Relaxed surfaces of NaSrTa2O6 (Cmmm)

Miller indices refer to the conventional cell with roughly a = 8.0 Å, b = 8.0 Å, c = 4.0 Å. A slab's termination, or an adsorbate's site, needn't be the most stable one. Unless it was free, the lattice is the bulk crystal's, which may come from another functional.

A (100) slab (3 Na, 18 O, 3 Sr and 6 Ta atoms), relaxed in r2SCAN with the first 14 atoms held:
30
Lattice="4.0051 0 0 0 7.9412 0 0 0 25.5105" pbc="T T F"
O 2.003 1.625 6.513
O 2.003 6.316 6.513
Sr 0 0 6.59
Na 0 3.971 6.821
O 2.003 3.971 8.222
O 0 1.992 8.444
Ta 2.003 1.966 8.391
O 0 5.949 8.444
Ta 2.003 5.976 8.391
O 2.003 0 8.73
Na 0 0 10.415
O 2.003 2.249 10.415
Sr 0 3.971 10.415
O 2.003 5.692 10.415
O 2.003 0 12.276
O 0 1.982 12.406
Ta 2.003 1.99 12.392
O 0 5.959 12.406
Ta 2.003 5.951 12.392
O 2.003 3.971 12.578
Sr 0 0 14.436
O 2.003 1.81 14.404
O 2.003 6.131 14.404
Na 0 3.971 14.468
Ta 2.003 1.992 16.291
O 2.003 3.971 16.321
Ta 2.003 5.949 16.291
O 0 1.967 16.375
O 0 5.974 16.375
O 2.003 0 16.475

A (100) slab with F added as an adsorbate (1 F, 6 Na, 36 O, 6 Sr and 12 Ta atoms), relaxed in r2SCAN with the first 28 atoms held:
61
Lattice="-8.0102 0 0 -4.0051 -7.9412 0 0 0 25.5105" pbc="T T F"
O -10.013 -6.316 6.513
O -6.008 -6.316 6.513
O -6.008 -1.625 6.513
O -2.003 -1.625 6.513
Sr -4.005 0 6.59
Sr 0 0 6.59
Na -8.01 -3.971 6.821
Na -4.005 -3.971 6.821
O -6.008 -3.971 8.222
O -2.003 -3.971 8.222
Ta -10.013 -5.976 8.391
Ta -6.008 -5.976 8.391
O -8.01 -5.949 8.444
O -4.005 -5.949 8.444
O -8.01 -1.992 8.444
Ta -6.008 -1.966 8.391
O -4.005 -1.992 8.444
Ta -2.003 -1.966 8.391
O -6.008 0 8.73
O -2.003 0 8.73
O -10.013 -5.692 10.415
O -6.008 -5.692 10.415
Sr -8.01 -3.971 10.415
Sr -4.005 -3.971 10.415
O -6.008 -2.249 10.415
O -2.003 -2.249 10.415
Na -4.005 0 10.415
Na 0 0 10.415
O -6.008 -7.933 12.24
O -10.013 -7.935 12.292
O -8.009 -5.953 12.409
O -4.006 -5.953 12.409
Ta -10.013 -5.942 12.427
Ta -6.008 -5.949 12.375
O -8.01 -1.972 12.384
Ta -6.008 -1.997 12.38
O -4.005 -1.972 12.384
Ta -2.003 -1.973 12.377
O -6.008 -3.968 12.553
O -2.003 -3.961 12.582
O -10.013 -6.12 14.42
O -6.008 -6.141 14.392
O -6.008 -1.838 14.388
O -2.003 -1.758 14.382
Sr -11.973 -7.918 14.455
Sr -8.052 -7.918 14.455
Na -8.1 -4.04 14.53
Na -3.916 -4.04 14.53
O -2.003 -3.956 16.228
O -7.996 -5.97 16.337
Ta -6.008 -5.955 16.264
O -4.019 -5.97 16.337
O -6.008 -3.974 16.32
O -8.011 -1.97 16.335
Ta -6.008 -2.004 16.262
O -4.005 -1.97 16.335
Ta -2.003 -1.991 16.254
O -6.008 -0.017 16.419
Ta -10.013 -5.943 16.466
O -2.003 -0.001 16.474
F -10.013 -5.84 18.364
